Relaxed structures from a DFT study of AlH(EtCp) adsorbed on Al/Ir-terminated IrAl(110)

They can include metastable forms and reference structures, such as a clean host or a free molecule. Learned potentials proposed many of the starting structures, and made any amorphous part.

A slab (Al33C7H10Ir32), relaxed in rev-vdW-DF2 with the first 32 atoms held:
82
Lattice="10.4141 0 0 -3.4714 9.8185 0 0 0 22.5" pbc="T T F"
Ir 0.868 1.227 6
Al 3.471 1.227 6
Ir 6.075 1.227 6
Al 8.678 1.227 6
Al 0 3.682 6
Ir 2.603 3.682 6
Al 5.207 3.682 6
Ir 7.81 3.682 6
Ir -0.868 6.136 6
Al 1.736 6.136 6
Ir 4.339 6.136 6
Al 6.943 6.136 6
Al -1.736 8.591 6
Ir 0.868 8.591 6
Al 3.471 8.591 6
Ir 6.075 8.591 6
Al 0 0 8.126
Ir 2.603 0 8.126
Al 5.207 0 8.126
Ir 7.81 0 8.126
Ir -0.868 2.455 8.126
Al 1.736 2.455 8.126
Ir 4.339 2.455 8.126
Al 6.943 2.455 8.126
Al -1.736 4.909 8.126
Ir 0.868 4.909 8.126
Al 3.471 4.909 8.126
Ir 6.075 4.909 8.126
Ir -2.603 7.364 8.126
Al 0 7.364 8.126
Ir 2.603 7.364 8.126
Al 5.207 7.364 8.126
Ir 0.873 1.222 10.197
Ir 6.103 1.21 10.239
Ir 2.612 3.679 10.201
Al 5.215 3.686 10.24
Ir 7.813 3.678 10.196
Ir -0.864 6.134 10.196
Ir 4.305 6.15 10.22
Al -1.736 8.581 10.236
Ir 0.894 8.571 10.236
Ir 6.05 8.618 10.221
Al 3.472 1.228 10.299
Al 8.688 1.237 10.306
Al 0.002 3.682 10.253
Al 1.73 6.122 10.303
Al 6.946 6.131 10.276
Al 3.477 8.592 10.301
Ir -0.848 2.51 12.287
Ir 4.349 2.471 12.328
Ir 0.827 4.878 12.289
Ir 6.049 4.874 12.269
Ir -2.582 7.396 12.266
Ir -0.885 9.802 12.321
Al 5.211 0 12.447
Al 5.28 7.303 12.38
Ir 2.653 7.377 12.426
Ir 4.359 9.766 12.444
Al 0.032 0.051 12.469
Al 1.732 2.46 12.485
Al 6.954 2.458 12.475
Al 3.433 4.863 12.496
Al 8.648 4.931 12.533
Al -0.003 7.355 12.472
Al 3.758 1.002 14.317
C 3.526 7.63 14.45
C 6.988 0.184 14.484
C 2.142 8.056 14.471
C 4.407 8.858 14.518
C 2.075 9.561 14.662
H 3.859 6.712 14.942
H 1.38 7.431 14.943
H 6.416 8.145 14.921
H 9.932 0.952 14.969
H 7.295 1.121 14.954
C 5.644 8.777 15.4
H 1.778 9.768 15.711
C 9.72 0.292 15.828
H 3.259 1.345 15.794
H 5.336 8.218 16.306
H 0.253 0.131 16.36
H 9.043 0.843 16.499

A slab (Al33C7H10Ir32), relaxed in rev-vdW-DF2 with the first 32 atoms held:
82
Lattice="10.4141 0 0 -3.4714 9.8185 0 0 0 22.5" pbc="T T F"
Ir 0.868 1.227 6
Al 3.471 1.227 6
Ir 6.075 1.227 6
Al 8.678 1.227 6
Al 0 3.682 6
Ir 2.603 3.682 6
Al 5.207 3.682 6
Ir 7.81 3.682 6
Ir -0.868 6.136 6
Al 1.736 6.136 6
Ir 4.339 6.136 6
Al 6.943 6.136 6
Al -1.736 8.591 6
Ir 0.868 8.591 6
Al 3.471 8.591 6
Ir 6.075 8.591 6
Al 0 0 8.126
Ir 2.603 0 8.126
Al 5.207 0 8.126
Ir 7.81 0 8.126
Ir -0.868 2.455 8.126
Al 1.736 2.455 8.126
Ir 4.339 2.455 8.126
Al 6.943 2.455 8.126
Al -1.736 4.909 8.126
Ir 0.868 4.909 8.126
Al 3.471 4.909 8.126
Ir 6.075 4.909 8.126
Ir -2.603 7.364 8.126
Al 0 7.364 8.126
Ir 2.603 7.364 8.126
Al 5.207 7.364 8.126
Ir 0.871 1.224 10.196
Ir 6.039 1.244 10.219
Al 0 3.674 10.246
Ir 2.628 3.664 10.233
Ir 7.785 3.709 10.223
Ir -0.861 6.127 10.203
Ir 4.368 6.121 10.236
Ir 0.875 8.586 10.198
Al 3.478 8.597 10.244
Ir 6.079 8.587 10.196
Al 3.461 1.21 10.294
Al 8.683 1.224 10.271
Al 5.213 3.687 10.299
Al 1.734 6.134 10.298
Al 6.955 6.144 10.308
Al -1.735 8.588 10.254
Ir -0.85 2.483 12.267
Ir 0.865 4.899 12.334
Ir -2.583 7.413 12.291
Ir 2.606 7.371 12.323
Ir -0.907 9.784 12.286
Ir 4.321 9.795 12.264
Al 7.016 2.403 12.382
Ir 4.363 2.466 12.404
Al 10.388 0.021 12.532
Al 1.725 2.448 12.47
Al 3.485 4.909 12.461
Ir 6.077 4.869 12.458
Al -1.7 4.958 12.495
Al -0.006 7.369 12.496
Al 5.209 7.365 12.462
Al 1.704 9.77 12.478
Al 2.069 5.918 14.336
C 5.238 2.639 14.418
C 6.14 3.836 14.426
C 3.876 3.126 14.471
C 5.334 5.037 14.585
C 3.867 4.626 14.713
H 5.554 1.713 14.903
H 3.094 2.517 14.931
H 7.12 3.764 14.91
H 5.002 8.003 14.904
H 6.908 6.366 15.21
C 5.892 6.09 15.538
H 3.541 4.803 15.759
H 1.573 6.256 15.814
C 5.071 7.349 15.788
H 4.039 7.123 16.102
H 6.008 5.567 16.509
H 5.538 7.943 16.588
